Relaxed surfaces of RuGe7Be8P16 (P-4)

Miller indices refer to the conventional cell with roughly a = 7.3 Å, c = 10.4 Å. A slab's termination, or an adsorbate's site, needn't be the most stable one. Unless it was free, the lattice is the bulk crystal's, which may come from another functional.

A (101) slab (16 Be, 14 Ge, 32 P and 2 Ru atoms), relaxed in r2SCAN with the first 32 atoms held:
64
Lattice="7.3156 0 0 0 12.7027 0 0 0 24.2353" pbc="T T F"
P 3.765 2.199 10.217
P 1.735 5.374 10.211
P 3.752 8.553 10.214
P 1.733 11.724 10.214
P 7.222 8.441 10.31
P 7.225 2.093 10.368
P 5.58 5.266 10.364
P 5.582 11.619 10.363
Be 0 0.032 11.037
Ge 3.658 0.029 11.035
Ge 1.836 3.207 11.045
Be 5.501 3.213 11.039
Be 0 6.366 11.025
Ge 3.658 6.383 11.037
Ge 1.822 9.552 11.04
Be 5.485 9.562 11.022
P 0.091 0.096 13.202
P 5.437 3.297 13.222
P 0.094 6.392 13.22
P 5.397 9.627 13.191
P 1.879 3.189 13.376
P 3.564 6.339 13.357
P 1.919 9.503 13.366
P 3.55 12.692 13.354
Be 1.815 1.104 14.032
Ge 5.48 1.108 14.024
Ru 0 4.276 14.027
Be 3.658 4.294 14.039
Be 1.831 7.439 14.035
Ge 5.494 7.453 14.019
Ge 0 10.63 14.029
Be 3.658 10.628 14.027
P 5.475 1.112 7.06
P 0.123 4.264 7.096
P 3.586 4.225 7.187
P 3.603 10.532 7.175
P 5.49 7.475 7.6
P 0.111 10.596 7.59
P 2.008 1.032 7.698
P 1.887 7.341 7.684
Be 3.77 2.19 7.909
Ge 0.006 2.137 8.007
Ge 5.502 5.108 8.014
Be 1.837 5.158 8.039
Ru 0.065 8.467 8.007
Be 3.649 8.62 8.034
Be 1.998 11.642 7.982
Ge 5.335 11.715 8.017
P 1.844 1.082 16.218
P 1.878 7.605 16.241
P 3.661 10.637 16.216
P 3.746 4.227 16.255
P 7.207 4.189 16.315
P 5.516 1.074 16.36
P 5.527 7.466 16.353
P 7.291 10.62 16.368
Be 0.052 2.066 16.519
Ge 1.83 5.376 16.548
Be 5.466 5.393 16.512
Be 0.013 8.518 16.528
Be 5.452 11.659 16.533
Ge 3.616 2.114 17.419
Ge 1.868 11.705 17.365
Ge 3.727 8.604 17.472

A (101) slab (16 Be, 14 Ge, 32 P and 2 Ru atoms), relaxed in r2SCAN with the first 32 atoms held:
64
Lattice="7.3156 0 0 0 12.7027 0 0 0 24.2353" pbc="T T F"
P 3.765 2.199 10.217
P 1.735 5.374 10.211
P 3.752 8.553 10.214
P 1.733 11.724 10.214
P 7.222 8.441 10.31
P 7.225 2.093 10.368
P 5.58 5.266 10.364
P 5.582 11.619 10.363
Be 0 0.032 11.037
Ge 3.658 0.029 11.035
Ge 1.836 3.207 11.045
Be 5.501 3.213 11.039
Be 0 6.366 11.025
Ge 3.658 6.383 11.037
Ge 1.822 9.552 11.04
Be 5.485 9.562 11.022
P 0.091 0.096 13.202
P 5.437 3.297 13.222
P 0.094 6.392 13.22
P 5.397 9.627 13.191
P 1.879 3.189 13.376
P 3.564 6.339 13.357
P 1.919 9.503 13.366
P 3.55 12.692 13.354
Be 1.815 1.104 14.032
Ge 5.48 1.108 14.024
Ru 0 4.276 14.027
Be 3.658 4.294 14.039
Be 1.831 7.439 14.035
Ge 5.494 7.453 14.019
Ge 0 10.63 14.029
Be 3.658 10.628 14.027
P 5.477 1.114 7.056
P 0.114 4.267 7.081
P 3.603 10.545 7.166
P 3.572 4.22 7.296
P 5.482 7.493 7.575
P 0.112 10.602 7.596
P 1.996 1.034 7.66
P 1.89 7.366 7.681
Be 3.769 2.165 7.913
Ge 0.004 2.14 8.005
Ge 5.519 5.139 8.014
Be 1.806 5.188 8.03
Ru 0.06 8.476 8.01
Be 3.65 8.638 8.034
Be 1.999 11.648 7.994
Ge 5.334 11.72 8.018
P 1.851 1.09 16.218
P 1.877 7.599 16.239
P 3.667 10.635 16.217
P 3.75 4.226 16.25
P 7.21 4.189 16.319
P 5.518 1.076 16.361
P 5.528 7.464 16.353
P 7.288 10.617 16.37
Be 0.054 2.067 16.519
Be 5.468 5.389 16.515
Be 0.015 8.514 16.531
Be 5.455 11.664 16.536
Ge 1.83 5.369 16.557
Ge 1.867 11.709 17.338
Ge 3.622 2.119 17.43
Ge 3.723 8.599 17.468

A (100) slab (16 Be, 14 Ge, 32 P and 2 Ru atoms), relaxed in r2SCAN with the first 32 atoms held:
64
Lattice="7.3156 0 0 0 10.3846 0 0 0 27.4195" pbc="T T F"
P 1.733 3.892 10.884
P 5.437 9.12 10.881
Ru 0 0 10.975
Be 3.658 0.021 10.975
Be 0 5.192 10.975
Ge 3.658 5.189 10.975
P 5.582 3.892 11.066
P 1.879 9.12 11.069
P 3.752 1.301 12.711
P 0.091 6.492 12.709
Ge 1.822 2.592 12.811
Be 5.485 2.59 12.79
Be 1.815 7.794 12.806
Ge 5.48 7.792 12.797
P 7.222 1.264 12.854
P 3.55 6.492 12.894
P 5.397 3.892 14.526
P 1.735 9.084 14.539
Ge 3.658 0 14.633
Ge 0 5.196 14.633
Be 3.658 5.192 14.633
Be 0 10.364 14.633
P 1.919 3.892 14.741
P 5.58 9.084 14.727
P 0.094 1.264 16.412
P 3.765 6.492 16.372
Be 1.831 2.59 16.476
Ge 5.494 2.592 16.455
Ge 1.836 7.792 16.469
Be 5.501 7.794 16.46
P 3.564 1.301 16.555
P 7.225 6.492 16.558
P 1.936 3.755 7.145
P 5.427 3.811 7.141
P 1.772 8.991 7.138
P 5.591 8.965 7.115
Ge 0.09 4.836 7.705
Be 3.642 4.874 7.71
Ge 3.743 10.029 7.693
Be 7.299 10.043 7.747
Be 5.481 7.858 9.049
P 0.101 1.283 9.126
Be 1.809 2.644 9.083
Ge 5.488 2.592 9.119
P 3.779 6.508 9.057
Ge 1.841 7.791 9.123
P 3.539 1.339 9.221
P 7.204 6.538 9.218
P 1.72 3.93 18.195
Ru 0.019 0.026 18.3
Ge 3.659 5.189 18.32
P 5.452 9.173 18.256
Be 3.621 0.041 18.354
P 5.587 3.899 18.376
Be 7.299 5.233 18.362
P 1.875 9.092 18.406
Ge 1.917 2.23 19.732
Be 5.409 2.248 19.675
Be 1.798 7.444 19.733
Ge 5.586 7.427 19.738
P 7.228 1.169 20.209
P 3.751 1.129 20.279
P 0.105 6.321 20.303
P 3.598 6.4 20.293

A (001) slab (8 Be, 7 Ge, 16 P and 1 Ru atoms), relaxed in r2SCAN with the first 16 atoms held:
32
Lattice="7.3156 0 0 0 7.3156 0 0 0 23.5149" pbc="T T F"
P 5.437 0.094 9.775
P 5.58 3.564 9.812
P 1.735 3.752 9.812
P 1.879 7.222 9.775
Ge 1.836 1.822 11.103
Be 5.501 1.831 11.101
Be 1.815 5.485 11.101
Ge 5.48 5.494 11.103
P 7.225 1.733 12.403
P 3.765 1.919 12.403
P 3.55 5.397 12.403
P 0.091 5.582 12.403
Be 0 0 13.703
Ge 3.658 0 13.706
Ge 0 3.658 13.7
Be 3.658 3.658 13.703
P 2.998 1.73 7.266
P 4.318 5.586 7.266
P 0.874 1.868 7.659
P 6.442 5.448 7.659
Ge 3.658 3.658 8.435
Ru 0 0 8.493
Be 3.658 0 8.463
Be 0 3.658 8.531
P 1.926 3.647 15.045
P 5.39 3.669 15.045
P 1.775 0.018 15.062
P 5.54 7.298 15.062
Be 1.167 1.849 15.773
Be 6.148 5.467 15.773
Ge 6.231 1.848 16.258
Ge 1.084 5.468 16.258

A (102) slab (24 Be, 21 Ge, 48 P and 3 Ru atoms), relaxed in r2SCAN with the first 32 atoms held:
96
Lattice="7.3156 0 0 0 17.942 0 0 0 26.1717" pbc="T T F"
P 1.733 8.338 11.444
Ge 1.822 6.014 11.499
Be 5.485 6.03 11.486
P 5.582 8.189 11.55
Be 1.815 14.995 11.504
Ge 5.48 15.001 11.498
P 5.437 17.332 11.471
P 1.879 17.178 11.58
P 0.094 2.309 12.501
P 3.765 11.333 12.507
Ru 0 0.045 12.557
Be 3.658 0.057 12.574
P 3.564 2.213 12.613
Be 0 9.016 12.557
Ge 3.658 9.014 12.554
P 7.225 11.182 12.614
Be 1.831 3.024 13.619
Ge 5.494 3.042 13.608
P 5.397 5.368 13.552
Ge 1.836 12.007 13.623
Be 5.501 12.015 13.619
P 1.735 14.327 13.559
P 1.919 5.193 13.676
P 5.58 14.175 13.668
P 0.091 8.355 14.62
P 3.752 17.324 14.622
Ge 0 6.035 14.677
Be 3.658 6.033 14.674
P 3.55 8.204 14.727
Be 0 14.992 14.657
Ge 3.658 15.004 14.674
P 7.222 17.187 14.675
P 5.486 14.058 6.79
P 1.95 14.155 6.826
P 5.434 5.439 6.855
Be 0.017 14.85 7.324
Ge 1.046 12.228 7.45
Be 6.049 12.274 7.565
Ge 6.193 3.509 7.717
P 2.085 5.379 7.848
Be 1.128 3.521 7.981
P 3.647 8.362 8.131
Ge 3.779 14.864 8.134
P 3.793 17.188 8.077
Ru 0.017 5.863 8.244
Be 3.97 6.288 8.277
P 0.119 8.024 8.543
P 7.247 16.346 8.796
Be 1.975 8.992 9.323
P 5.423 11.321 9.333
Ge 1.901 17.64 9.318
Be 5.493 17.693 9.341
P 1.707 2.097 9.371
P 5.593 2.055 9.422
Ge 5.444 8.963 9.352
P 1.953 11.204 9.357
P 3.71 5.283 10.288
P 0.102 14.573 10.339
Ge 3.655 2.909 10.393
Ge 0.042 12.002 10.405
Be 3.668 12.025 10.423
P 3.569 14.176 10.41
Be 7.301 2.919 10.455
P 7.219 5.136 10.467
P 1.727 2.388 15.617
P 5.446 11.398 15.642
Ge 1.827 0.074 15.669
Be 5.482 0.097 15.724
Be 1.822 9.057 15.735
Ge 5.481 9.073 15.66
P 5.561 2.252 15.848
P 1.858 11.223 15.866
Be 0.06 3.075 16.788
Ge 3.572 3.068 16.839
P 3.594 5.387 16.767
Be 3.698 12.052 16.803
Ru 7.249 12.118 16.79
P 7.249 14.375 16.773
P 7.301 5.251 16.874
P 3.643 14.225 16.883
Be 5.446 6.093 17.37
Be 1.795 15.064 17.398
P 5.364 17.418 17.847
P 5.559 8.151 17.872
P 1.723 8.392 17.852
P 1.897 17.118 17.892
Ge 1.809 5.959 18.314
Be 7.23 9.383 18.341
Ge 5.456 14.984 18.316
Ge 0.045 0.433 18.424
Be 3.532 0.385 18.448
Ge 3.695 9.375 18.422
P 6.587 11.354 18.808
P 0.746 2.491 18.938
P 4.322 11.446 18.916
P 2.976 2.332 19.011

A (112) slab (24 Be, 21 Ge, 48 P and 3 Ru atoms), relaxed in r2SCAN with the first 32 atoms held:
96
Lattice="10.3459 0 0 0 14.6587 0 0 0 23.7731" pbc="T T F"
P 3.88 0.139 10.875
P 9.084 0.144 10.922
P 3.778 3.711 10.924
Be 2.586 1.865 10.956
Be 7.759 1.895 10.985
P 8.92 3.715 10.972
Be 2.595 5.549 10.958
Be 7.751 5.533 10.974
Ge 2.586 9.207 10.968
Ge 7.759 9.212 10.973
P 4.019 11.034 10.98
P 9.185 11.046 10.969
Ge 2.586 12.87 10.98
Ge 7.76 12.884 10.966
P 3.883 7.283 11.063
P 9.04 7.278 11.068
P 1.306 5.649 12.703
P 6.463 5.644 12.708
Ru 0 0.055 12.803
Ge 5.173 0.055 12.803
P 1.395 1.841 12.801
P 6.599 1.889 12.805
Ge 0.01 3.717 12.8
Ge 5.163 3.717 12.8
Be 0 7.384 12.803
Be 5.173 7.384 12.803
P 1.154 9.227 12.795
P 6.334 9.216 12.806
Be 5.184 11.047 12.813
Be 10.335 11.059 12.801
P 1.262 12.833 12.898
P 6.466 12.786 12.894
P 4.096 0.017 7.149
P 9.175 3.724 7.112
P 4.049 10.943 7.129
P 9.21 10.899 7.135
P 9.267 14.638 7.13
P 4.017 3.829 7.173
P 8.992 7.345 7.176
P 3.889 7.411 7.153
Ge 8.084 1.819 7.744
Ge 2.935 1.888 7.732
Be 8.088 5.503 7.664
Be 2.931 5.65 7.706
Be 2.921 9.213 7.674
Be 8.065 9.177 7.679
Ge 8.121 12.727 7.687
Ge 2.951 12.763 7.691
Ge 5.133 7.379 9.047
Ge 10.278 7.389 9.048
P 1.274 9.311 9.027
P 6.443 9.322 9.046
Be 0.013 0.025 9.103
Be 5.173 0.037 9.114
Ge 0.009 3.739 9.125
Ru 5.134 3.697 9.119
P 6.527 5.469 9.095
P 1.402 5.578 9.143
Be 5.122 11.041 9.089
Be 10.317 11.034 9.084
P 1.154 12.861 9.127
P 6.32 12.865 9.118
P 6.388 1.829 9.248
P 1.251 1.767 9.265
P 3.717 0.072 14.644
P 8.931 0.087 14.567
P 3.982 7.373 14.6
Ge 2.6 9.241 14.624
P 3.937 11.146 14.553
P 9.015 11.168 14.56
Be 7.78 12.91 14.633
Be 2.522 1.886 14.709
Be 7.725 1.917 14.682
P 3.857 3.609 14.742
P 9.042 3.631 14.746
Ge 2.519 5.532 14.732
Ge 7.695 5.547 14.733
P 9.156 7.381 14.659
Ge 7.746 9.215 14.662
Be 2.603 12.879 14.687
Ge 5.532 0.138 16.062
Ge 0.355 0.207 16.069
Be 5.512 3.692 16.107
Be 0.342 3.755 16.1
Be 0.332 7.372 16.114
Ge 0.371 11.09 16.064
Be 5.384 7.236 16.153
P 6.089 9.322 16.347
P 6.456 12.704 16.381
P 6.659 1.958 16.641
P 1.298 5.575 16.636
Ru 4.944 11.121 16.566
P 1.472 2.022 16.651
P 6.467 5.527 16.66
P 1.43 9.169 16.661
P 1.517 12.942 16.661

A (103) slab (32 Be, 28 Ge, 64 P and 4 Ru atoms), relaxed in r2SCAN with the first 52 atoms held:
128
Lattice="7.3156 0 0 0 24.2798 0 0 0 25.8238" pbc="T T F"
P 3.765 4.511 10.712
P 5.437 10.599 10.739
P 7.222 16.51 10.74
P 3.752 16.655 10.711
P 5.397 22.735 10.701
P 7.225 4.344 10.792
P 1.879 10.428 10.82
P 1.919 22.541 10.793
Ge 1.836 4.98 11.929
Be 5.501 4.988 11.927
Ru 0 11.054 11.922
Be 3.658 11.063 11.941
Ge 1.822 17.117 11.922
Be 5.485 17.134 11.911
Ge 0 23.196 11.925
Be 3.658 23.194 11.922
P 0.091 1.21 12.274
P 1.735 7.276 12.271
P 0.094 13.293 12.262
P 1.733 19.414 12.273
P 3.55 1.043 12.353
P 5.58 7.107 12.351
P 3.564 13.179 12.356
P 5.582 19.25 12.351
Be 1.815 1.679 13.493
Ge 5.48 1.686 13.487
Be 0 7.739 13.468
Ge 3.658 7.748 13.487
Be 1.831 13.803 13.488
Ge 5.494 13.822 13.48
Be 0 19.888 13.487
Ge 3.658 19.886 13.484
P 3.752 10.042 13.84
P 5.397 16.123 13.83
P 3.765 22.178 13.841
P 1.879 3.816 13.949
P 5.437 3.986 13.868
P 7.222 9.897 13.869
P 1.919 15.928 13.922
P 7.225 22.011 13.92
Be 5.485 10.522 15.04
Ru 0 4.442 15.051
Be 3.658 4.451 15.07
Ge 1.822 10.504 15.051
Ge 0 16.583 15.054
Be 3.658 16.581 15.051
Ge 1.836 22.647 15.058
Be 5.501 22.655 15.056
P 1.735 0.664 15.4
P 0.094 6.68 15.391
P 1.733 12.801 15.402
P 0.091 18.877 15.403
P 1.93 5.08 7.449
P 7.241 11.12 7.391
P 3.679 23.435 7.431
P 7.233 23.35 7.395
P 5.456 5.175 7.454
P 3.709 11.25 7.46
P 5.435 17.422 7.508
Ge 4.656 3.098 7.607
Ge 4.496 9.172 7.611
Ge 6.241 15.301 7.64
Ge 4.47 21.366 7.579
Be 2.349 3.101 7.715
Be 6.799 9.159 7.708
P 1.954 17.135 7.75
Be 6.779 21.397 7.696
Be 1.15 15.232 7.794
Ge 0.068 5.446 8.705
Be 3.641 5.552 8.69
Ge 1.756 11.479 8.688
Be 5.565 11.607 8.661
Ge 1.758 23.662 8.701
Be 5.526 23.737 8.693
Ru 0.051 17.619 8.75
Be 3.723 17.803 8.832
P 0.018 19.902 9.075
P 5.578 1.615 9.181
P 1.719 1.706 9.171
P 3.55 7.708 9.183
P 0.099 7.77 9.171
P 5.561 13.724 9.229
P 1.725 13.784 9.195
P 3.541 19.915 9.192
Be 7.297 2.237 10.345
Ge 3.654 14.359 10.334
Be 1.803 20.431 10.337
Ge 3.655 2.203 10.372
Be 1.827 8.304 10.354
Ge 5.478 8.276 10.377
Be 7.298 14.332 10.368
Ge 5.473 20.437 10.384
P 5.528 0.494 15.557
P 3.581 6.571 15.586
P 5.549 12.641 15.577
P 3.593 18.709 15.57
Be 0.018 1.051 16.596
Be 1.762 19.258 16.632
Ge 3.576 1.145 16.734
Be 1.731 7.059 16.681
Ge 5.581 7.164 16.727
Be 0.067 13.169 16.653
Ge 3.57 13.24 16.738
Ge 5.57 19.39 16.717
P 7.19 3.14 16.957
P 1.905 9.175 17.042
P 1.882 21.366 17.046
P 3.737 3.509 17.07
P 5.389 9.544 17.057
P 7.215 15.284 17.052
P 3.741 15.623 17.083
P 5.59 21.745 17.059
Be 5.617 4.249 17.803
Ge 1.663 4.263 17.78
Ge 0.099 10.317 17.828
Be 3.52 10.262 17.83
Ge 1.712 16.424 17.849
Be 5.604 16.375 17.846
Be 3.643 22.317 17.805
P 0.763 23.979 18.164
Ru 0.157 21.93 18.358
P 2.921 24.162 18.623
P 6.153 6.077 18.737
P 1.082 6.228 18.709
P 2.984 12.107 18.722
P 0.746 12.279 18.671
P 6.145 18.224 18.717
P 1.061 18.386 18.692

A (201) slab (24 Be, 21 Ge, 48 P and 3 Ru atoms), relaxed in r2SCAN with the first 41 atoms held:
96
Lattice="7.3156 0 0 0 22.02 0 0 0 26.122" pbc="T T F"
P 3.564 9.168 10.807
Ge 5.494 10.419 11.142
Be 5.485 21.43 11.134
Be 1.831 10.411 11.161
Ge 1.822 21.425 11.154
P 5.437 6.203 11.503
P 1.735 17.179 11.491
P 1.879 6.141 11.681
P 5.58 17.116 11.668
Ru 0 7.364 12.012
Be 3.658 7.384 12.019
Be 0 18.355 12.005
Ge 3.658 18.374 12.012
P 0.091 3.117 12.354
P 3.765 14.125 12.359
P 3.55 3.056 12.528
P 7.225 14.064 12.534
Be 1.815 4.313 12.878
Ge 5.48 4.314 12.869
Ge 1.836 15.32 12.882
Be 5.501 15.324 12.875
P 5.397 0.061 13.204
P 1.733 11.066 13.219
P 5.582 11.005 13.391
P 1.919 22.01 13.406
Ge 0 1.255 13.738
Be 3.658 1.252 13.737
Be 0 12.262 13.737
Ge 3.658 12.259 13.736
P 3.752 8.015 14.081
P 0.094 18.976 14.11
P 7.222 7.933 14.204
P 3.564 18.963 14.257
Ge 1.822 9.199 14.604
Be 5.485 9.205 14.584
Be 1.831 20.205 14.611
Ge 5.494 20.214 14.592
P 1.735 4.953 14.941
P 5.437 15.998 14.953
P 5.58 4.891 15.118
P 1.879 15.935 15.131
P 3.632 21.326 7.035
P 0.141 21.23 7.151
Ge 5.479 0.135 7.935
Be 1.968 0.104 8.001
P 5.516 18.311 8
Be 3.821 19.677 8.447
P 1.928 18.505 8.532
Ru 0.013 19.508 8.57
P 7.213 4.206 8.783
P 3.733 4.26 8.803
P 0.115 15.286 8.791
P 3.575 15.308 9.18
Ge 5.543 16.441 9.416
Be 1.8 16.467 9.417
P 5.484 12.2 9.636
Ge 1.746 5.041 9.679
Be 5.519 5.067 9.707
P 1.736 1.261 9.764
P 5.621 1.224 9.969
Be 0.024 2.526 10.223
Ge 3.677 2.454 10.243
Be 3.78 13.428 10.182
Ge 7.309 13.482 10.247
P 1.979 12.308 10.274
P 3.735 20.223 10.604
P 0.082 9.136 10.71
P 7.21 20.156 10.782
Be 0.008 6.049 15.04
Ru 7.313 17.155 15.44
Ge 3.622 6.209 15.504
Be 3.652 17.184 15.482
P 3.598 2 15.84
P 0.112 12.943 15.837
Be 5.469 2.931 15.883
P 7.278 1.891 15.995
P 3.527 12.87 15.981
Ge 5.475 14.091 16.337
Be 1.821 14.131 16.45
Ge 1.763 3.329 16.729
Ge 7.203 10.835 16.692
Be 3.677 10.869 16.693
Be 7.306 21.967 16.749
P 5.367 9.61 16.828
P 1.703 20.759 16.767
Ge 3.575 0.017 16.915
P 1.88 9.696 16.87
P 5.526 20.818 16.898
P 3.603 17.843 17.601
P 7.287 17.768 17.619
Be 5.45 18.793 17.592
Ge 3.565 15.711 18.407
Be 0 15.764 18.357
Ge 1.756 19.073 18.497
P 1.705 14.537 18.64
P 5.539 14.563 18.61
